Relaxed surfaces of TlGa2I3 (P21/m)

Miller indices refer to the conventional cell with roughly a = 6.7 Å, b = 4.7 Å, c = 13.3 Å, beta = 97.2°. A slab's termination, or an adsorbate's site, needn't be the most stable one. Unless it was free, the lattice is the bulk crystal's, which may come from another functional.

A (100) slab (8 Ga, 12 I and 4 Tl atoms), relaxed in r2SCAN+rVV10 with the first 10 atoms held:
24
Lattice="4.6313 0 0 0 13.3011 0 0 0 26.7545" pbc="T T F"
Ga 3.473 8.598 11.288
Ga 3.473 12.955 11.289
I 1.158 2.073 11.6
I 1.158 6.842 12.743
Tl 3.473 4.315 12.928
Tl 1.158 12.462 13.826
I 3.473 9.935 14.011
I 3.473 1.403 15.154
Ga 1.158 3.822 15.466
Ga 1.158 8.179 15.467
Tl 1.158 11.376 7.325
I 3.473 8.817 7.444
I 3.473 0.408 8.505
Ga 1.158 3.021 8.782
Ga 1.158 7.599 9.219
I 3.473 5.081 9.545
I 1.158 10.782 10.577
I 3.473 5.996 16.178
I 1.158 11.696 17.209
Ga 3.473 9.178 17.536
Ga 3.473 0.455 17.973
I 1.158 3.068 18.25
I 1.158 7.96 19.31
Tl 3.473 5.401 19.43

A (100) slab (8 Ga, 12 I and 4 Tl atoms), relaxed in r2SCAN+rVV10 with the first 8 atoms held:
24
Lattice="4.6313 0 0 0 13.3011 0 0 0 26.7" pbc="T T F"
I 3.473 0.534 11.814
Ga 1.158 2.953 12.126
Ga 1.158 7.31 12.127
I 3.473 5.052 12.874
I 1.158 10.856 13.826
Ga 3.473 8.598 14.573
Ga 3.473 12.955 14.574
I 1.158 2.073 14.886
I 1.158 10.27 7.245
Ga 3.473 8.229 7.848
I 1.158 1.262 8.04
Ga 3.473 12.589 8.377
I 1.158 5.993 9.388
Tl 3.473 3.555 9.638
Tl 1.158 11.544 10.501
I 3.473 9.115 10.75
I 1.158 6.794 15.95
Tl 3.473 4.364 16.199
Tl 1.158 12.353 17.063
I 3.473 9.915 17.312
Ga 1.158 3.319 18.323
I 3.473 1.345 18.66
Ga 1.158 7.68 18.852
I 3.473 5.638 19.455

A (011) slab (12 Ga, 18 I and 6 Tl atoms), relaxed in r2SCAN+rVV10:
36
Lattice="6.6828 0 0 -1.7297 13.9777 0 0 0 26.5136" pbc="T T F"
I -0.219 3.841 7.25
Ga 0.614 10.454 7.407
I 3.22 11.639 7.508
Ga 3.66 4.447 8.085
Tl -0.026 0.76 8.567
I 1.524 7.807 8.695
I 3.282 1.643 9.143
Tl 4.654 8.924 9.088
Ga 1.06 4.724 9.833
I -0.042 11.812 10.089
I 4.942 5.72 10.528
Ga 2.651 12.898 10.464
Ga 0.599 8.727 11.532
I -0.086 2.174 11.618
I 3.229 9.969 11.937
Ga 3.672 2.955 12.103
Tl 5.065 13.01 12.961
I 1.626 6.237 13.126
I 3.327 0.069 13.387
Tl 4.841 7.273 13.552
Ga 1.281 3.35 14.41
I -0.005 10.314 14.577
I 5.04 4.131 14.896
Ga 2.625 11.556 14.981
I 0.011 0.585 15.985
Ga 0.573 7.385 16.05
I 3.266 8.471 16.425
Ga 3.893 1.581 16.68
I 1.671 4.662 17.37
Tl 5.253 11.359 17.425
I 1.7 12.477 17.818
Tl 4.979 5.546 17.947
Ga 1.294 1.858 18.429
I 0.004 8.644 19.006
Ga 2.61 9.829 19.106
I 5.172 2.465 19.263

A (012) slab (12 Ga, 18 I and 6 Tl atoms), relaxed in r2SCAN+rVV10:
36
Lattice="6.6828 0 0 -1.7297 16.1159 0 0 0 25.5426" pbc="T T F"
I -0.223 5.145 7.257
Tl -0.054 1.786 7.693
I -0.022 14.686 8.158
Ga 3.68 5.501 8.267
I 3.249 2.528 8.402
Ga 0.412 11.708 8.968
Ga 2.491 15.68 9.116
I 3.2 12.365 9.342
I 1.483 8.424 9.828
Ga 1.129 5.354 9.932
Tl 4.653 9.431 10.364
I -0.109 2.217 10.953
I 4.966 5.943 10.98
Tl 5.015 14.912 11.162
Ga 3.714 2.986 11.663
I 1.546 15.845 11.97
I -0.026 11.932 12.069
Ga 0.567 8.57 12.733
Ga 2.657 13.015 12.81
I 3.25 9.653 13.473
I 1.678 5.74 13.573
Ga 1.24 2.483 13.879
Tl 4.892 6.673 14.381
I 5.062 3.252 14.59
I 4.941 15.642 14.562
Tl 5.253 12.154 15.179
Ga 3.824 0.115 15.611
I 1.741 13.161 15.715
I 0.024 9.22 16.201
Ga 0.733 5.905 16.427
Ga 2.812 9.876 16.575
I 1.704 2.94 17.141
Ga -0.457 16.084 17.275
I 3.246 6.898 17.385
Tl 5.007 3.683 17.85
I 5.176 0.324 18.286

A (013) slab (16 Ga, 24 I and 8 Tl atoms), relaxed in r2SCAN+rVV10 with the first 24 atoms held:
48
Lattice="6.6828 0 0 -1.7297 19.1564 0 0 0 24.9746" pbc="T T F"
Ga 1.18 4.03 10.444
Ga 0.612 10.363 10.388
Tl 5.063 16.757 10.397
I 1.627 7.318 10.544
I -0.011 13.666 10.505
I -0.035 1.022 10.638
I 4.988 4.699 11.148
I 1.596 17.559 11.242
Ga 3.773 1.69 11.342
I 3.235 11.211 11.282
Tl 4.843 8.12 11.389
Ga 2.611 14.514 11.398
Ga 1.18 0.671 13.632
Ga 0.612 7.004 13.577
Tl 5.063 13.398 13.586
I 1.627 3.959 13.732
I -0.011 10.307 13.693
I 4.918 16.819 13.826
I 4.988 1.34 14.337
I 1.596 14.2 14.431
I 3.235 7.852 14.47
Ga 2.044 17.488 14.531
Tl 4.843 4.761 14.577
Ga 2.611 11.155 14.586
Tl 0.066 1.022 7.332
I -0.017 17.031 7.332
I 0.031 4.345 7.463
Ga 1.23 7.505 7.496
I 1.539 10.645 7.461
Ga 0.512 13.937 7.463
I 4.987 8.032 7.981
I 3.272 14.596 8.134
I 3.336 1.732 8.17
Tl 4.69 11.423 8.207
Ga 3.946 4.991 8.256
Ga 2.522 17.899 8.334
Ga 0.702 3.619 16.64
Ga -0.722 16.527 16.718
I 1.617 0.629 16.805
I -0.048 6.921 16.841
Tl 5.217 10.095 16.768
I 4.92 13.486 16.994
Ga 2.711 7.581 17.512
I 1.685 10.873 17.514
Ga 1.994 14.013 17.478
I 3.192 17.172 17.512
Tl 4.887 1.339 17.642
I 3.24 4.487 17.643

A (10-2) slab (12 Ga, 18 I and 6 Tl atoms), relaxed in r2SCAN+rVV10 with the first 12 atoms held:
36
Lattice="4.6313 0 0 0 17.5876 0 0 0 28.5576" pbc="T T F"
Ga 1.158 12.963 12.211
Tl 1.158 6.712 12.632
I 1.158 17 12.697
Ga 3.473 1.664 13.063
I 1.158 10.304 13.363
I 1.158 3.711 14.273
I 3.473 13.779 14.285
I 3.473 7.186 15.194
Ga 1.158 15.826 15.494
I 3.473 0.49 15.861
Tl 3.473 10.778 15.926
Ga 3.473 4.527 16.346
Ga 1.158 0.055 7.355
I 1.158 3.628 7.654
Tl 1.158 11.419 7.837
Ga 3.473 5.69 8.002
I 1.158 14.734 8.268
I 1.158 8.175 9.188
I 3.473 0.609 9.3
I 3.473 11.563 10.144
Ga 1.158 2.689 10.508
Tl 3.473 15.173 10.801
I 3.473 4.873 10.877
Ga 3.473 8.764 11.18
Ga 1.158 8.725 17.377
I 1.158 12.617 17.681
Tl 1.158 2.317 17.757
Ga 3.473 14.801 18.049
I 1.158 5.927 18.414
I 1.158 16.881 19.257
I 3.473 9.315 19.369
I 3.473 2.756 20.29
Ga 1.158 11.8 20.556
Tl 3.473 6.071 20.721
I 3.473 13.862 20.903
Ga 3.473 17.435 21.203

A (010) slab (12 Ga, 18 I and 6 Tl atoms), relaxed in r2SCAN+rVV10:
36
Lattice="6.6828 0 0 -1.7297 13.1882 0 0 0 25.9782" pbc="T T F"
I -0.244 5.168 7.048
I 1.578 0.492 7.075
I 1.455 9.426 7.125
Tl 4.693 10.496 7.218
Ga 4.169 1.654 7.385
Ga 3.699 6.068 7.643
Ga 1.166 7.033 9.002
Tl 0.089 2.647 9.35
Ga 0.503 11.367 9.322
I 4.93 8.055 9.543
I 3.152 12.611 9.451
I 3.28 3.733 9.583
I 1.698 0.565 11.799
I -0.082 5.112 11.807
I 1.587 9.445 11.754
Tl 4.794 10.575 11.87
Ga 4.338 1.769 11.976
Ga 3.748 6.11 12.161
Ga 1.205 7.078 13.817
Ga 0.615 11.419 14.003
Tl 0.159 2.614 14.108
I 3.366 3.744 14.224
I 5.035 8.076 14.171
I 3.255 12.623 14.179
I 0.023 5.134 16.435
I 1.673 9.455 16.396
I 1.801 0.577 16.528
Tl 4.864 10.541 16.629
Ga 4.451 1.821 16.657
Ga 3.788 6.155 16.976
Ga 1.254 7.12 18.335
Ga 0.784 11.534 18.594
Tl 0.26 2.693 18.76
I 3.498 3.762 18.853
I 5.198 8.02 18.93
I 3.375 12.696 18.903

A (10-1) slab (8 Ga, 12 I and 4 Tl atoms), relaxed in r2SCAN+rVV10 with the first 10 atoms held:
24
Lattice="4.6313 0 0 0 14.0877 0 0 0 25.2801" pbc="T T F"
I 3.473 4.586 10.799
I 3.473 0.007 10.855
I 1.158 10.52 11.23
Ga 1.158 2.351 11.257
Tl 1.158 6.903 11.824
Tl 3.473 11.874 13.456
Ga 3.473 2.338 14.023
I 3.473 8.257 14.05
I 1.158 4.682 14.425
I 1.158 0.103 14.481
Tl 3.473 0.145 7.624
I 3.473 10.565 7.746
Ga 3.473 4.897 7.848
I 1.158 7.088 8.147
I 1.158 2.475 8.16
Ga 1.158 12.239 8.991
Ga 3.473 8.488 9.757
Ga 1.158 10.289 15.523
Ga 3.473 6.538 16.289
I 3.473 2.214 17.12
I 3.473 11.689 17.133
Ga 1.158 13.88 17.432
I 1.158 8.212 17.534
Tl 1.158 4.544 17.656

A (21-2) slab (16 Ga, 24 I and 8 Tl atoms), relaxed in r2SCAN+rVV10 with the first 12 atoms held:
48
Lattice="11.4217 0 0 2.8981 13.7864 0 0 0 24.8253" pbc="T T F"
I 9.632 1.621 11.892
I 4.917 6.177 11.948
Ga 11.327 9.612 11.915
Ga 7.389 4.124 12.017
I 5.89 10.651 11.994
Tl 10.701 5.092 12.384
Tl 3.927 13.431 12.441
Ga 4.341 0.613 12.808
I 8.739 7.872 12.831
I 2.099 3.116 12.933
Ga 3.301 8.912 12.91
I 9.711 12.347 12.877
Tl 6.787 3.737 7.391
I 4.698 6.346 7.586
I 9.516 1.506 7.742
I 5.731 10.68 7.727
Ga 3.333 12.543 7.657
Ga 10.765 7.379 8.018
I 1.96 0.812 9.261
I 9.612 9.803 9.347
I 8.647 5.54 9.38
Ga 4.471 8.586 9.488
Ga 11.179 2.912 9.592
Tl 3.053 4.37 9.744
Tl 7.611 12.541 9.799
Ga 11.128 13.487 9.993
I 13.468 11.516 10.246
I 5.84 2.357 10.297
I 12.553 7.124 10.301
Ga 7.154 8.102 10.327
I 5.89 2.38 14.528
Ga 7.474 10.422 14.498
I 13.497 11.399 14.525
I 12.582 7.007 14.579
Ga 3.5 5.037 14.833
Tl 7.017 5.983 15.026
Tl 8.677 0.367 15.081
Ga 0.552 1.825 15.233
Ga 10.157 9.937 15.337
I 5.981 12.984 15.445
I 5.017 8.721 15.478
I 9.77 3.925 15.564
Ga 3.864 11.145 16.807
I 2.214 3.231 17.084
I 8.897 7.843 17.098
Ga 11.295 5.981 17.168
I 9.93 12.178 17.24
Tl 4.944 1 17.434

A (11-1) slab (12 Ga, 18 I and 6 Tl atoms), relaxed in r2SCAN+rVV10:
36
Lattice="8.1307 0 0 -4.0596 13.4866 0 0 0 25.8301" pbc="T T F"
I -0.724 9.884 7.319
I 3.6 8.536 7.605
Ga -2.75 12.036 7.997
Tl 1.934 11.343 8.687
I 7.566 1.359 9.099
I 3.446 0.275 9.153
Ga 1.34 7.196 9.199
Ga -2.251 8.407 9.314
Tl 4.982 3.547 9.698
Ga 1.662 2.498 10.438
I -3.247 10.872 10.814
I 3.509 6.31 11.069
I 0.903 9.411 11.191
I -0.601 5.051 11.281
Ga 2.711 13.022 11.658
Ga -1.812 7.723 12.048
Tl -0.52 12.246 12.362
I 4.891 2.183 12.806
I 0.818 1.002 13.024
Tl 2.17 4.426 13.468
Ga 3.462 8.948 13.782
Ga -1.061 3.65 14.172
I 2.251 11.621 14.549
I 0.747 7.261 14.639
I -1.859 10.362 14.761
I 4.897 5.8 15.016
Ga 4.048 0.687 15.392
Tl -3.333 13.125 16.132
Ga 3.901 8.264 16.517
Ga 0.31 9.475 16.631
I 6.274 1.827 16.731
I 2.264 2.91 16.677
Tl -0.284 5.328 17.143
Ga 4.4 4.636 17.833
I -1.95 8.136 18.225
I 2.374 6.788 18.511

A (101) slab (8 Ga, 12 I and 4 Tl atoms), relaxed in r2SCAN+rVV10 with the first 10 atoms held:
24
Lattice="4.6313 0 0 0 15.6429 0 0 0 24.0722" pbc="T T F"
I 1.158 6.739 10.284
Tl 3.473 9.332 10.538
Ga 3.473 4.415 11.027
I 1.158 2.197 11.238
Ga 1.158 13.907 11.201
I 3.473 12.179 12.834
Ga 3.473 0.468 12.871
Ga 1.158 9.96 13.045
Tl 1.158 5.043 13.534
I 3.473 7.637 13.788
I 3.473 8.722 7.181
Ga 3.473 11.737 7.239
Ga 1.158 6.488 7.348
Tl 1.158 1.452 8.038
I 3.473 4.047 8.144
I 3.473 14.861 9.149
I 1.158 11.523 9.255
I 3.473 2.853 14.818
I 1.158 15.158 14.924
I 1.158 10.329 15.929
Tl 3.473 12.924 16.034
Ga 3.473 7.888 16.724
Ga 1.158 2.638 16.833
I 1.158 5.654 16.891

A (110) slab (12 Ga, 18 I and 6 Tl atoms), relaxed in r2SCAN+rVV10:
36
Lattice="8.1307 0 0 -1.4217 13.225 0 0 0 25.65" pbc="T T F"
I 7.555 0.23 7.122
I 3.562 7.737 7.729
I -0.633 9.173 7.879
Tl 4.971 2.133 8.448
Ga 1.349 6.019 8.796
Ga 1.364 1.204 8.918
Ga 5.408 10.956 8.862
Ga 5.956 6.936 9.32
Tl 2.11 10.086 9.661
I 7.576 3.178 10.265
I 3.531 4.57 10.381
I -0.704 12.172 10.846
I 4.86 0.052 11.001
I 0.898 7.458 11.467
I 4.879 8.771 11.551
Tl 2.308 2.003 12.208
Ga 7.118 1.052 12.548
Ga 6.487 5.395 12.637
Ga 3.293 6.412 13.013
Ga 2.663 10.755 13.102
Tl -0.658 9.804 13.442
I 4.901 3.036 14.099
I 0.752 4.349 14.183
I 4.921 11.755 14.649
I 0.933 12.86 14.804
I 6.249 7.237 15.269
I 2.205 8.629 15.385
Tl 7.671 1.721 15.989
Ga 3.825 4.871 16.33
Ga 0.286 10.603 16.732
Ga 4.373 0.852 16.788
Ga 0.301 5.788 16.854
Tl 4.81 9.674 17.201
I 2.283 2.634 17.771
I 6.219 4.07 17.921
I 2.226 11.577 18.528

A (001) slab (4 Ga, 6 I and 2 Tl atoms), relaxed in r2SCAN+rVV10:
12
Lattice="4.6313 0 0 0 6.6828 0 0 0 26.4613" pbc="T T F"
I 3.473 0.075 7.207
Ga 3.473 2.466 8.664
Tl 1.158 5.1 9.019
I 1.158 1.551 10.488
I 3.473 4.894 11.717
Ga 3.473 2.098 12.938
Ga 1.158 6.079 13.523
I 1.158 3.282 14.744
I 3.473 6.625 15.973
Tl 3.473 3.077 17.442
Ga 1.158 5.711 17.797
I 1.158 1.419 19.254

A (102) slab (12 Ga, 18 I and 6 Tl atoms), relaxed in r2SCAN+rVV10 with the first 18 atoms held:
36
Lattice="4.6313 0 0 0 20.0449 0 0 0 28.8778" pbc="T T F"
I 3.473 0.923 11.597
Ga 1.158 11.246 11.749
Tl 1.158 18.408 12.083
Tl 3.473 6.67 12.398
Ga 3.473 13.831 12.732
I 1.158 4.109 12.884
I 3.473 10.047 13.802
I 3.473 16.635 13.892
Ga 3.473 2.088 14.25
Ga 1.158 7.977 14.628
I 1.158 13.476 14.986
I 1.158 0.019 15.076
I 3.473 5.956 15.994
Ga 1.158 16.279 16.145
Tl 1.158 3.396 16.48
Tl 3.473 11.702 16.795
Ga 3.473 18.864 17.129
I 1.158 9.142 17.281
I 3.473 15.981 7.305
Tl 1.158 13.465 7.76
Ga 3.473 8.029 8.551
I 3.473 5.139 9.348
I 3.473 11.657 9.529
Ga 3.473 16.913 9.909
Ga 1.158 3.019 10.149
I 1.158 8.437 10.542
I 1.158 15.011 10.743
I 3.473 15.099 18.135
I 3.473 1.628 18.336
Ga 3.473 7.046 18.729
Ga 1.158 13.197 18.969
I 1.158 18.453 19.349
I 1.158 4.926 19.53
Ga 1.158 2.037 20.327
Tl 3.473 16.645 21.117
I 1.158 14.13 21.573
